Relaxed crystal structures

SrTh2N3 (P-3m1), relaxed in r2SCAN:
{"group": "P-3m1", "cell": {"a": 3.697, "c": 9.081}, "sites": [["Sr", "1a", 0, 0, 0], ["Th", "2d", "1/3", "2/3", 0.6677], ["N", "2d", "1/3", "2/3", 0.1946], ["N", "1b", 0, 0, 0.5]]}

Sr3Zr4N7 (P21/m), relaxed in r2SCAN:
{"group": "P2_1/m", "cell": {"a": 19.68, "b": 3.345, "c": 6.164, "beta": 100.26}, "sites": [["Sr", "2e", 0.072, 0.25, 0.968], ["Sr", "2e", 0.2165, 0.75, 0.9033], ["Sr", "2e", 0.3608, 0.25, 0.8375], ["Zr", "2e", 0.5049, 0.75, 0.7364], ["Zr", "2e", 0.071, 0.75, 0.4685], ["Zr", "2e", 0.213, 0.25, 0.4054], ["Zr", "2e", 0.3544, 0.75, 0.3427], ["N", "2e", 0.005, 0.25, 0.2974], ["N", "2e", 0.1494, 0.75, 0.2325], ["N", "2e", 0.14, 0.25, 0.6401], ["N", "2e", 0.2953, 0.25, 0.173], ["N", "2e", 0.284, 0.75, 0.5737], ["N", "2e", 0.4391, 0.75, 0.0905], ["N", "2e", 0.4334, 0.25, 0.5249]]}

Sr3Hf4N7 (P21/m), relaxed in r2SCAN:
{"group": "P2_1/m", "cell": {"a": 19.491, "b": 3.31, "c": 6.151, "beta": 100.18}, "sites": [["Sr", "2e", 0.072, 0.25, 0.9684], ["Sr", "2e", 0.2166, 0.75, 0.9044], ["Sr", "2e", 0.3611, 0.25, 0.8394], ["Hf", "2e", 0.505, 0.75, 0.7336], ["Hf", "2e", 0.0709, 0.75, 0.4689], ["Hf", "2e", 0.2128, 0.25, 0.4069], ["Hf", "2e", 0.3541, 0.75, 0.3444], ["N", "2e", 0.0052, 0.25, 0.2995], ["N", "2e", 0.1497, 0.75, 0.2355], ["N", "2e", 0.1398, 0.25, 0.639], ["N", "2e", 0.2958, 0.25, 0.1771], ["N", "2e", 0.2839, 0.75, 0.5734], ["N", "2e", 0.4397, 0.75, 0.0953], ["N", "2e", 0.4337, 0.25, 0.5246]]}

Sr4Hf5N9 (P21/m), relaxed in r2SCAN:
{"group": "P2_1/m", "cell": {"a": 25.24, "b": 3.316, "c": 6.169, "beta": 102}, "sites": [["Sr", "2e", 0.0558, 0.25, 0.9756], ["Sr", "2e", 0.1676, 0.75, 0.9267], ["Sr", "2e", 0.2799, 0.25, 0.8768], ["Sr", "2e", 0.3923, 0.75, 0.8261], ["Hf", "2e", 0.0554, 0.75, 0.476], ["Hf", "2e", 0.166, 0.25, 0.4278], ["Hf", "2e", 0.2765, 0.75, 0.3793], ["Hf", "2e", 0.3864, 0.25, 0.3306], ["Hf", "2e", 0.5041, 0.25, 0.733], ["N", "2e", 0.004, 0.25, 0.2997], ["N", "2e", 0.1162, 0.75, 0.2513], ["N", "2e", 0.1082, 0.25, 0.6516], ["N", "2e", 0.2283, 0.25, 0.2016], ["N", "2e", 0.2206, 0.75, 0.6042], ["N", "2e", 0.3416, 0.75, 0.158], ["N", "2e", 0.3323, 0.25, 0.5528], ["N", "2e", 0.4532, 0.25, 0.0908], ["N", "2e", 0.4486, 0.75, 0.5184]]}

Sr2Zr3N5 (P21/m), relaxed in r2SCAN:
{"group": "P2_1/m", "cell": {"a": 13.9, "b": 3.337, "c": 6.121, "beta": 96.87}, "sites": [["Sr", "2e", 0.1019, 0.25, 0.9545], ["Sr", "2e", 0.3041, 0.75, 0.8624], ["Zr", "2e", 0.0992, 0.75, 0.4556], ["Zr", "2e", 0.2974, 0.25, 0.3678], ["Zr", "2e", 0.5056, 0.25, 0.7378], ["N", "2e", 0.0064, 0.25, 0.2944], ["N", "2e", 0.2121, 0.75, 0.2093], ["N", "2e", 0.196, 0.25, 0.6119], ["N", "2e", 0.4143, 0.25, 0.0982], ["N", "2e", 0.4064, 0.75, 0.537]]}

Sr2Zr3N5 (P21/m), relaxed in PBEsol:
{"group": "P2_1/m", "cell": {"a": 13.782, "b": 3.312, "c": 6.061, "beta": 96.77}, "sites": [["Sr", "2e", 0.1019, 0.25, 0.9541], ["Sr", "2e", 0.3035, 0.75, 0.8618], ["Zr", "2e", 0.0995, 0.75, 0.4548], ["Zr", "2e", 0.2984, 0.25, 0.3667], ["Zr", "2e", 0.5041, 0.25, 0.7396], ["N", "2e", 0.0063, 0.25, 0.2934], ["N", "2e", 0.2122, 0.75, 0.2081], ["N", "2e", 0.1961, 0.25, 0.6118], ["N", "2e", 0.4142, 0.25, 0.0948], ["N", "2e", 0.4066, 0.75, 0.5373]]}

Sr2Zr3N5 (R-3m), relaxed in r2SCAN:
{"group": "R-3m", "cell": {"a": 3.338, "c": 43.505}, "sites": [["Zr", "3a", 0, 0, 0], ["Zr", "6c", 0, 0, 0.1977], ["Sr", "6c", 0, 0, 0.401], ["N", "6c", 0, 0, 0.1096], ["N", "6c", 0, 0, 0.3058], ["N", "3b", 0, 0, 0.5]]}

Sr2Zr3N5 (P63/mmc), relaxed in r2SCAN:
{"group": "P6_3/mmc", "cell": {"a": 3.336, "c": 29.318}, "sites": [["Zr", "2a", 0, 0, 0], ["Zr", "4f", "1/3", "2/3", 0.2004], ["Sr", "4f", "1/3", "2/3", 0.5998], ["N", "4f", "1/3", "2/3", 0.0411], ["N", "4e", 0, 0, 0.1638], ["N", "2d", "1/3", "2/3", 0.75]]}

Sr2Hf3N5 (R-3m), relaxed in r2SCAN:
{"group": "R-3m", "cell": {"a": 3.303, "c": 43.359}, "sites": [["Hf", "3a", 0, 0, 0], ["Hf", "6c", 0, 0, 0.1976], ["Sr", "6c", 0, 0, 0.4009], ["N", "6c", 0, 0, 0.1104], ["N", "6c", 0, 0, 0.306], ["N", "3b", 0, 0, 0.5]]}

Sr2Hf3N5 (R-3m), relaxed in r2SCAN:
{"group": "R-3m", "cell": {"a": 3.303, "c": 86.71}, "sites": [["Sr", "3a", 0, 0, 0], ["Sr", "3b", 0, 0, 0.5], ["Sr", "6c", 0, 0, 0.4012], ["Hf", "6c", 0, 0, 0.1021], ["Hf", "6c", 0, 0, 0.2003], ["Hf", "6c", 0, 0, 0.2992], ["N", "6c", 0, 0, 0.048], ["N", "6c", 0, 0, 0.1458], ["N", "6c", 0, 0, 0.2439], ["N", "6c", 0, 0, 0.354], ["N", "6c", 0, 0, 0.4509]]}

Sr2Hf3N5 (P21/m), relaxed in r2SCAN:
{"group": "P2_1/m", "cell": {"a": 13.765, "b": 3.299, "c": 6.107, "beta": 96.78}, "sites": [["Sr", "2e", 0.1021, 0.25, 0.9551], ["Sr", "2e", 0.3044, 0.75, 0.8639], ["Hf", "2e", 0.0992, 0.75, 0.4564], ["Hf", "2e", 0.2972, 0.25, 0.3691], ["Hf", "2e", 0.5056, 0.25, 0.7354], ["N", "2e", 0.0069, 0.25, 0.2966], ["N", "2e", 0.2128, 0.75, 0.2124], ["N", "2e", 0.1958, 0.25, 0.611], ["N", "2e", 0.4152, 0.25, 0.1023], ["N", "2e", 0.4066, 0.75, 0.5362]]}
